Relaxed structures from a DFT study of the N vacancy at the threading screw (c-type) dislocation in GaN (P63mc)

They can include metastable forms and reference structures, such as a clean host or a free molecule. Learned potentials proposed many of the starting structures, and made any amorphous part.

The defect in the dipole's cell (Ga336N335, charge +1), relaxed in r2SCAN:
671
Lattice="17.5781 -19.2567 2.5678 20.6375 19.2567 -2.5087 0 0 10.3674" pbc="T T T"
N 16.975 10.514 -1.321
N 23.309 10.57 -1.308
N 15.402 13.25 -1.348
N 24.891 13.336 -1.29
N 20.138 10.55 -1.236
N 18.544 13.308 -1.157
N 21.716 13.327 -1.146
N 23.285 16.096 -0.975
Ga 13.752 8.673 -0.905
Ga 26.519 8.742 -0.906
N 20.11 16.081 -0.911
Ga 15.355 11.412 -0.771
Ga 15.349 5.935 -0.661
Ga 24.911 6.01 -0.714
Ga 16.946 8.684 -0.676
Ga 23.323 8.737 -0.681
Ga 24.921 11.484 -0.736
Ga 20.135 8.713 -0.601
Ga 18.535 11.45 -0.599
Ga 21.726 11.472 -0.591
Ga 18.546 5.953 -0.52
Ga 21.735 5.975 -0.537
Ga 16.933 14.186 -0.524
Ga 23.317 14.224 -0.499
Ga 20.124 14.207 -0.432
Ga 16.96 3.204 -0.342
Ga 20.153 3.217 -0.308
N 4.241 3.236 -0.239
Ga 18.52 16.939 -0.185
Ga 21.702 16.961 -0.198
Ga 12.2 0.459 0.013
Ga 15.391 0.462 -0.022
Ga 18.578 0.464 -0.021
N 32.825 3.249 0.05
N 7.491 3.224 0.063
N 9.262 0.385 0.233
Ga 2.627 2.286 0.249
Ga 23.395 -2.283 0.342
Ga 5.824 2.283 0.361
Ga 34.455 2.277 0.442
N 28.266 -3.312 0.529
Ga 13.829 -2.283 0.471
N 9.052 5.941 0.505
N 31.238 5.995 0.471
Ga 26.608 -2.35 0.6
N 29.6 3.284 0.619
Ga 31.273 2.354 0.736
N 10.621 8.694 0.703
N 29.656 8.749 0.723
N 29.8 -6.012 0.842
Ga 24.982 -5.049 0.769
N 8.946 -3.139 0.772
Ga 29.855 -0.336 0.785
N 10.741 3.206 0.807
N 7.427 -5.916 0.914
Ga 12.245 -5.017 0.901
Ga 10.634 -2.239 0.932
Ga 9.05 2.381 0.874
Ga 7.392 5.025 0.877
Ga 32.88 5.058 0.86
N 28.059 5.999 0.9
N 12.223 5.935 0.973
N 26.479 8.75 1.049
Ga 10.651 -7.759 1.134
Ga 26.56 -7.82 1.087
N 13.794 8.687 1.05
Ga 28.142 -5.097 1.218
N 31.447 -3.308 1.238
N 24.888 5.987 1.239
Ga 8.985 7.768 1.155
N 15.385 11.439 1.184
N 24.892 11.507 1.219
N 5.808 -3.158 1.319
N 26.473 3.245 1.253
Ga 29.71 5.085 1.298
N 15.375 5.912 1.296
N 16.963 8.683 1.279
N 23.304 8.736 1.272
Ga 9.062 -4.976 1.358
N 28.219 0.544 1.354
N 13.805 3.13 1.431
Ga 10.583 5.015 1.392
N 18.554 5.93 1.434
N 21.728 5.952 1.417
N 20.134 8.708 1.353
N 18.546 11.463 1.355
N 21.716 11.487 1.362
N 16.964 14.22 1.431
Ga 7.475 -7.759 1.489
Ga 29.739 -7.838 1.469
Ga 12.164 7.774 1.544
Ga 28.11 7.835 1.525
N 20.126 14.237 1.522
N 23.299 14.257 1.456
N 34.521 -3.183 1.591
Ga 29.811 -2.44 1.616
N 16.979 3.159 1.615
N 20.16 3.176 1.648
N 23.335 3.19 1.557
Ga 31.349 -5.138 1.739
N 7.16 -0.367 1.666
Ga 28.134 2.41 1.728
Ga 13.755 10.521 1.669
Ga 26.518 10.583 1.706
Ga 5.872 -5.025 1.784
N 4.16 -0.389 1.817
N 24.976 0.421 1.844
Ga 26.514 5.107 1.772
Ga 15.348 7.771 1.845
Ga 24.921 7.835 1.826
N 18.534 16.988 1.77
N 21.701 17.001 1.757
Ga 7.394 -2.248 1.889
N 1.021 -0.412 1.88
N 15.42 0.39 1.934
N 18.598 0.413 1.935
N 21.784 0.422 1.923
Ga 13.754 5.018 1.865
Ga 16.946 10.52 1.912
Ga 23.326 10.571 1.923
Ga 15.357 13.25 1.891
Ga 24.923 13.327 1.939
N 32.918 -0.408 1.957
N 36.082 -0.425 1.968
N 12.255 0.287 1.968
Ga 12.231 2.215 2.048
Ga 23.335 5.067 2.043
Ga 18.544 7.786 1.995
Ga 21.735 7.808 1.986
Ga 20.135 10.546 1.995
Ga 16.953 5.034 2.087
Ga 20.147 5.048 2.14
Ga 18.536 13.28 2.074
Ga 21.727 13.305 2.084
Ga 4.245 -2.278 2.198
N 20.217 -2.331 2.233
Ga 32.906 -2.346 2.242
N 2.613 2.349 2.205
Ga 24.945 2.327 2.196
N 15.388 -16.03 2.344
N 18.6 -16.027 2.272
N 17.023 -2.34 2.261
N 23.422 -2.329 2.299
Ga 8.805 0.343 2.312
Ga 15.385 2.282 2.304
N 5.801 2.379 2.31
Ga 20.123 16.036 2.319
Ga 23.316 16.059 2.253
N 13.841 -2.362 2.423
Ga 18.569 2.295 2.372
Ga 21.756 2.307 2.351
N 34.434 2.326 2.408
N 16.998 -13.29 2.516
N 20.208 -13.289 2.519
N 18.619 -5.074 2.469
N 21.82 -5.069 2.515
N 18.608 -10.551 2.607
N 17.014 -7.813 2.623
N 20.216 -7.811 2.609
N 15.423 -5.08 2.573
N 26.656 -2.341 2.551
Ga 26.532 -0.443 2.614
Ga 2.602 0.461 2.608
Ga 5.715 0.474 2.592
N 13.796 -13.277 2.664
N 23.423 -13.295 2.696
N 21.815 -10.552 2.684
N 15.405 -10.548 2.685
N 23.418 -7.807 2.75
N 25.022 -5.058 2.724
Ga 13.85 -0.461 2.742
Ga 17.012 -0.457 2.68
Ga 20.188 -0.45 2.669
Ga 23.368 -0.438 2.669
Ga 37.671 0.449 2.706
N 31.234 2.399 2.696
Ga 17.01 -16.975 2.834
N 13.815 -7.81 2.789
Ga 34.557 0.427 2.77
N 8.964 2.269 2.83
N 7.42 5.056 2.83
N 32.845 5.093 2.819
N 25.018 -10.556 2.919
N 12.204 -10.524 2.907
N 12.233 -5.086 2.853
N 10.679 -2.419 2.892
N 26.61 -7.798 3.044
Ga 18.621 -3.204 2.957
Ga 21.807 -3.196 2.984
Ga 31.725 0.63 2.975
Ga 4.2 3.21 2.987
Ga 15.417 -14.221 3.144
Ga 18.605 -14.222 3.074
N 10.61 -7.761 3.091
Ga 15.448 -3.209 3.054
Ga 25.003 -3.176 3.148
Ga 10.72 -0.533 3.102
N 9.031 7.758 3.112
Ga 21.791 -14.224 3.155
Ga 17.016 -11.469 3.242
Ga 20.201 -11.468 3.243
Ga 17.031 -5.96 3.193
Ga 20.212 -5.956 3.168
N 28.224 -5.039 3.176
Ga 15.433 -8.713 3.338
Ga 18.615 -8.713 3.252
Ga 21.799 -8.712 3.318
Ga 23.396 -5.95 3.297
N 9.008 -4.984 3.319
Ga 7.376 3.175 3.276
Ga 32.9 3.248 3.289
N 29.644 5.044 3.261
Ga 13.831 -11.454 3.39
Ga 23.385 -11.473 3.405
N 29.787 -7.808 3.427
N 7.429 -7.742 3.447
Ga 13.856 -5.967 3.376
Ga 12.304 -3.236 3.356
N 10.627 4.964 3.354
Ga 24.979 -8.717 3.539
N 12.205 7.743 3.501
N 28.069 7.812 3.482
Ga 12.241 -8.689 3.565
Ga 26.569 -5.949 3.615
N 29.947 -2.292 3.597
N 13.789 10.519 3.624
Ga 10.653 -11.437 3.675
Ga 10.655 -5.922 3.72
N 31.402 -5.075 3.697
N 5.838 -4.974 3.743
Ga 28.24 -3.197 3.732
N 27.951 2.335 3.665
N 26.456 5.078 3.725
Ga 8.979 5.916 3.73
Ga 31.289 5.971 3.704
N 26.484 10.577 3.661
N 7.423 -2.168 3.848
N 13.799 4.979 3.822
N 15.378 7.757 3.8
N 24.89 7.822 3.78
N 15.366 13.299 3.843
Ga 9.062 -8.675 3.892
Ga 28.15 -8.728 3.883
Ga 29.653 3.221 3.875
N 18.552 7.777 3.947
N 21.723 7.799 3.94
Ga 10.572 8.686 3.93
N 16.96 10.534 3.865
N 20.131 10.556 3.949
N 23.305 10.574 3.877
N 24.887 13.338 3.895
Ga 9.078 -3.158 3.977
N 12.243 2.173 3.993
Ga 10.566 3.131 3.999
N 16.97 5.006 4.041
N 23.306 5.043 3.997
Ga 29.701 8.738 3.952
N 18.53 13.318 4.03
N 21.709 13.332 4.039
Ga 29.746 -5.985 4.076
Ga 7.475 -5.918 4.142
N 24.876 2.286 4.149
N 20.142 5.024 4.093
Ga 28.107 5.991 4.128
N 32.979 -2.269 4.198
N 4.245 -2.231 4.154
Ga 12.155 5.921 4.2
N 23.278 16.098 4.21
N 15.388 2.242 4.258
N 18.565 2.26 4.326
N 21.733 2.272 4.305
Ga 13.749 8.686 4.278
Ga 26.517 8.743 4.279
N 20.094 16.089 4.276
Ga 15.339 11.444 4.414
Ga 24.919 11.486 4.448
Ga 31.363 -3.291 4.476
Ga 5.891 -3.17 4.544
N 5.842 0.534 4.524
Ga 26.481 3.292 4.488
Ga 15.346 5.941 4.523
Ga 24.909 6.009 4.472
Ga 16.939 8.697 4.508
Ga 23.321 8.739 4.504
Ga 29.888 -0.6 4.645
N 16.984 -0.493 4.635
N 20.168 -0.486 4.623
N 23.327 -0.482 4.622
N 26.427 -0.456 4.565
N 2.637 0.5 4.561
Ga 21.73 5.98 4.647
Ga 20.131 8.718 4.584
Ga 18.528 11.459 4.586
Ga 21.722 11.476 4.594
N 13.78 -0.509 4.698
N 34.51 0.468 4.727
N 37.67 0.488 4.66
Ga 27.983 0.611 4.666
Ga 13.746 3.192 4.653
Ga 18.542 5.959 4.663
Ga 16.919 14.204 4.664
Ga 23.312 14.226 4.686
N 16.998 -16.922 4.792
Ga 34.518 -3.247 4.814
N 31.472 0.477 4.803
Ga 16.958 3.207 4.841
Ga 23.325 3.245 4.785
Ga 20.115 14.214 4.754
N 18.606 -3.229 4.912
N 21.812 -3.228 4.939
Ga 7.504 -0.402 4.905
N 4.243 3.237 4.944
Ga 20.147 3.221 4.876
N 18.599 -14.178 5.028
N 15.397 -3.232 5.01
Ga 18.494 16.952 5.003
Ga 21.69 16.964 4.988
N 15.398 -14.183 5.101
N 21.798 -14.17 5.109
N 17.008 -5.967 5.147
N 20.216 -5.968 5.122
N 25.021 -3.227 5.103
Ga 1.058 -0.465 5.113
Ga 4.255 -0.449 5.052
N 10.464 -0.406 5.085
Ga 24.896 0.513 5.082
N 17.003 -11.444 5.196
N 20.207 -11.442 5.196
N 18.61 -8.706 5.205
Ga 36.108 -0.489 5.218
Ga 12.2 0.459 5.197
Ga 15.39 0.463 5.162
Ga 18.575 0.466 5.163
Ga 21.747 0.479 5.151
N 7.492 3.224 5.247
N 32.821 3.219 5.24
N 13.803 -11.436 5.345
N 15.405 -8.702 5.292
N 21.816 -8.709 5.272
N 13.797 -5.958 5.332
N 23.424 -5.97 5.253
N 12.168 -3.202 5.32
Ga 32.978 -0.56 5.271
N 23.41 -11.454 5.359
N 9.262 0.385 5.418
Ga 2.631 2.286 5.433
Ga 18.602 -16.05 5.501
N 12.199 -8.692 5.521
N 25.018 -8.725 5.495
Ga 17.012 -2.286 5.49
Ga 20.2 -2.283 5.461
Ga 23.387 -2.271 5.522
Ga 5.825 2.283 5.545
Ga 15.424 -16.055 5.57
N 10.608 -11.447 5.632
N 26.623 -5.967 5.57
Ga 34.472 2.263 5.626
Ga 17.012 -13.3 5.745
Ga 20.193 -13.297 5.748
N 10.589 -5.926 5.679
Ga 18.614 -5.037 5.699
Ga 21.801 -5.035 5.743
N 28.27 -3.196 5.677
Ga 13.828 -2.282 5.655
N 9.052 5.94 5.689
N 31.235 5.97 5.658
Ga 18.608 -10.545 5.838
N 9.018 -8.685 5.848
N 28.198 -8.739 5.839
Ga 20.206 -7.791 5.839
Ga 15.429 -5.036 5.804
Ga 26.572 -2.295 5.753
N 29.625 3.181 5.817
Ga 13.839 -13.284 5.897
Ga 23.376 -13.307 5.922
Ga 15.426 -10.54 5.916
Ga 21.793 -10.548 5.913
Ga 17.021 -7.789 5.854
N 10.62 8.693 5.886
N 29.657 8.739 5.907
Ga 13.835 -7.783 6.02
Ga 23.391 -7.795 5.978
N 29.786 -5.97 6.028
Ga 24.979 -5.033 5.955
N 8.944 -3.139 5.957
Ga 31.304 2.225 5.953
N 10.741 3.205 5.991
Ga 24.979 -10.563 6.146
Ga 12.24 -10.53 6.136
N 7.425 -5.915 6.099
Ga 12.244 -5.016 6.085
Ga 10.633 -2.239 6.116
Ga 9.05 2.38 6.057
Ga 7.392 5.024 6.061
Ga 32.876 5.03 6.056
N 28.072 5.968 6.081
N 12.224 5.935 6.157
N 13.794 8.689 6.233
N 26.485 8.738 6.234
Ga 10.65 -7.758 6.318
Ga 26.567 -7.797 6.269
Ga 8.985 7.767 6.338
Ga 28.143 -5.017 6.393
N 31.345 -3.169 6.42
N 26.509 3.179 6.446
N 24.903 5.964 6.425
N 15.38 11.452 6.366
N 24.893 11.503 6.403
Ga 9.06 -4.976 6.542
N 5.805 -3.157 6.503
Ga 29.714 5.029 6.473
N 15.376 5.913 6.479
N 16.962 8.688 6.461
N 20.135 8.71 6.537
N 23.309 8.728 6.457
N 18.543 11.471 6.539
N 21.716 11.486 6.547
N 13.805 3.13 6.614
Ga 10.584 5.015 6.576
N 18.555 5.931 6.618
N 21.733 5.948 6.602
N 16.952 14.242 6.618
N 23.297 14.256 6.64
Ga 7.474 -7.758 6.674
Ga 29.735 -7.807 6.653
N 23.344 3.18 6.744
Ga 12.164 7.774 6.727
Ga 28.116 7.814 6.707
N 20.12 14.242 6.706
N 34.486 -3.164 6.776
N 29.558 -0.294 6.795
N 28.214 0.325 6.783
N 16.979 3.16 6.798
N 20.162 3.175 6.832
Ga 31.31 -5.05 6.922
Ga 29.69 -2.272 6.891
N 7.158 -0.366 6.85
Ga 28.146 2.272 6.896
Ga 26.532 5.065 6.941
Ga 13.755 10.524 6.851
Ga 26.52 10.576 6.889
N 21.692 17.002 6.941
Ga 5.87 -5.024 6.969
N 4.153 -0.389 7.003
N 24.99 0.4 7.046
Ga 13.755 5.019 7.049
Ga 15.348 7.773 7.028
Ga 24.928 7.821 7.007
N 18.512 16.995 6.956
Ga 7.391 -2.248 7.074
N 1.002 -0.409 7.068
N 15.42 0.39 7.117
N 18.598 0.413 7.119
N 21.785 0.418 7.109
Ga 16.943 10.526 7.093
Ga 23.328 10.567 7.106
Ga 15.343 13.27 7.066
Ga 24.922 13.325 7.122
N 32.771 -0.391 7.226
N 36.025 -0.412 7.173
N 12.254 0.286 7.152
Ga 12.232 2.215 7.232
Ga 23.341 5.058 7.227
Ga 18.544 7.787 7.177
Ga 21.736 7.806 7.17
Ga 20.133 10.549 7.179
Ga 16.954 5.034 7.271
Ga 20.148 5.047 7.323
Ga 18.526 13.291 7.257
Ga 21.723 13.306 7.267
Ga 4.24 -2.277 7.383
N 17.022 -2.34 7.444
N 20.214 -2.333 7.417
N 2.609 2.349 7.389
Ga 24.951 2.302 7.381
Ga 23.311 16.06 7.436
N 15.396 -16.031 7.524
N 18.604 -16.026 7.456
N 23.415 -2.339 7.481
Ga 32.865 -2.316 7.452
Ga 8.803 0.342 7.497
Ga 15.386 2.282 7.488
Ga 21.759 2.302 7.534
N 5.799 2.378 7.494
Ga 20.109 16.043 7.501
N 13.84 -2.363 7.607
Ga 18.57 2.294 7.556
N 34.424 2.328 7.58
N 16.997 -13.291 7.7
N 20.208 -13.289 7.703
N 18.616 -5.075 7.653
N 21.814 -5.073 7.698
N 26.63 -2.393 7.715
N 18.606 -10.552 7.791
N 17.011 -7.814 7.807
N 20.213 -7.813 7.792
N 15.421 -5.081 7.757
Ga 26.583 -0.495 7.774
Ga 23.378 -0.448 7.843
Ga 2.59 0.46 7.793
Ga 5.711 0.473 7.776
N 13.791 -13.288 7.852
N 23.423 -13.296 7.88
N 15.402 -10.551 7.87
N 21.814 -10.554 7.868
N 23.414 -7.813 7.933
N 25.008 -5.071 7.91
Ga 13.85 -0.461 7.926
Ga 17.012 -0.457 7.864
Ga 20.189 -0.452 7.852
Ga 34.417 0.433 7.948
Ga 37.633 0.45 7.891
N 31.2 2.28 7.92
Ga 17.018 -16.976 8.02
N 13.813 -7.813 7.973
N 12.232 -5.088 8.037
N 8.963 2.268 8.014
N 32.831 5.044 8.009
N 7.419 5.053 8.014
N 25.016 -10.561 8.102
N 12.2 -10.532 8.091
Ga 18.619 -3.205 8.141
N 10.679 -2.42 8.076
Ga 31.041 0.341 8.066
N 26.605 -7.809 8.224
Ga 15.447 -3.21 8.238
Ga 21.804 -3.199 8.166
Ga 4.197 3.209 8.171
Ga 15.418 -14.225 8.332
Ga 18.606 -14.222 8.258
Ga 21.791 -14.224 8.339
N 10.609 -7.765 8.275
N 28.204 -5.058 8.35
Ga 25 -3.188 8.335
Ga 10.719 -0.534 8.285
N 9.029 7.752 8.295
Ga 17.015 -11.47 8.426
Ga 20.2 -11.47 8.427
Ga 18.613 -8.715 8.436
Ga 17.029 -5.962 8.377
Ga 20.209 -5.958 8.351
N 29.643 5.042 8.43
Ga 15.43 -8.716 8.522
Ga 21.796 -8.715 8.502
Ga 23.388 -5.957 8.481
N 9.007 -4.986 8.503
Ga 12.303 -3.237 8.54
Ga 7.375 3.173 8.459
Ga 32.846 3.158 8.452
N 10.627 4.961 8.537
Ga 13.828 -11.462 8.576
Ga 23.383 -11.475 8.588
N 29.785 -7.807 8.609
N 7.43 -7.747 8.631
Ga 13.854 -5.969 8.56
Ga 12.239 -8.695 8.749
Ga 24.975 -8.723 8.721
N 12.205 7.736 8.685
N 28.071 7.809 8.663
Ga 26.562 -5.962 8.791
N 29.853 -2.26 8.793
N 13.797 10.501 8.807
N 26.486 10.575 8.844
Ga 10.65 -11.453 8.859
Ga 10.654 -5.925 8.904
N 5.837 -4.975 8.927
N 31.387 -5.042 8.873
Ga 28.246 -3.227 8.944
N 27.992 2.314 8.862
N 26.466 5.075 8.895
Ga 8.978 5.912 8.913
Ga 31.292 5.962 8.879
N 7.422 -2.169 9.032
Ga 29.693 3.225 9.031
N 13.8 4.976 9.006
N 15.382 7.749 8.983
N 24.894 7.818 8.961
Ga 9.062 -8.682 9.076
Ga 28.149 -8.728 9.064
N 18.559 7.769 9.13
N 21.728 7.793 9.123
Ga 10.571 8.675 9.114
Ga 29.703 8.736 9.134
Ga 29.743 -5.981 9.25
Ga 9.077 -3.159 9.161
N 12.244 2.171 9.177
Ga 10.566 3.128 9.183
N 16.974 5.003 9.225
N 23.315 5.033 9.181
Ga 7.474 -5.921 9.325
N 4.242 -2.232 9.338
N 24.898 2.266 9.339
N 20.147 5.019 9.276
Ga 28.115 5.992 9.311
N 32.929 -2.233 9.407
N 15.39 2.241 9.442
Ga 12.155 5.916 9.384
N 18.569 2.258 9.51
N 21.741 2.265 9.488
Ga 31.283 -3.233 9.642
Ga 5.889 -3.171 9.727
N 26.46 -0.533 9.737
N 2.627 0.499 9.745
N 5.839 0.533 9.708
Ga 26.472 3.324 9.677
N 16.986 -0.494 9.819
N 20.173 -0.489 9.807
N 23.335 -0.498 9.801
N 37.642 0.489 9.845
Ga 13.748 3.19 9.837
N 13.781 -0.51 9.882
N 34.436 0.496 9.904
Ga 27.751 0.768 9.907
N 16.991 -16.922 9.976
Ga 34.483 -3.221 10.003
Ga 23.333 3.235 9.97
N 18.608 -3.231 10.097
N 21.816 -3.231 10.125
Ga 7.502 -0.402 10.088
N 31.157 0.562 10.108
N 18.596 -14.18 10.212
N 15.398 -3.232 10.194
Ga 4.249 -0.449 10.235
N 15.395 -14.19 10.286
N 21.795 -14.172 10.292
N 17.008 -5.969 10.331
N 20.215 -5.969 10.306
N 25.035 -3.237 10.301
Ga 1.041 -0.462 10.292
Ga 32.831 -0.46 10.348
N 10.464 -0.406 10.268
Ga 21.754 0.473 10.333
Ga 24.898 0.479 10.256
N 17.001 -11.447 10.38
N 20.205 -11.443 10.38
N 18.609 -8.708 10.389
N 23.421 -5.976 10.438
Ga 36.056 -0.475 10.376
N 13.798 -11.451 10.53
N 23.407 -11.459 10.542
N 15.403 -8.707 10.476
N 21.814 -8.712 10.456
N 13.798 -5.959 10.516
N 12.169 -3.202 10.504
Ga 20.204 -2.286 10.644
Ga 18.595 -16.053 10.684
N 12.199 -8.695 10.705
N 25.011 -8.738 10.678
Ga 17.014 -2.287 10.673
Ga 15.405 -16.065 10.752
N 10.609 -11.453 10.814
N 26.613 -6.005 10.751
Ga 17.007 -13.304 10.928
Ga 20.191 -13.299 10.932
N 10.59 -5.927 10.863
Ga 18.614 -5.038 10.883
Ga 21.801 -5.039 10.927
Ga 18.606 -10.547 11.021
N 28.196 -8.754 11.022
N 9.02 -8.687 11.031
Ga 17.019 -7.792 11.038
Ga 20.205 -7.793 11.023
Ga 15.429 -5.036 10.988
Ga 13.823 -13.309 11.075
Ga 23.374 -13.31 11.106
Ga 21.791 -10.55 11.097
Ga 15.421 -10.548 11.098
Ga 13.835 -7.785 11.203
Ga 23.389 -7.8 11.162
Ga 24.975 -10.571 11.33
Ga 12.24 -10.534 11.318
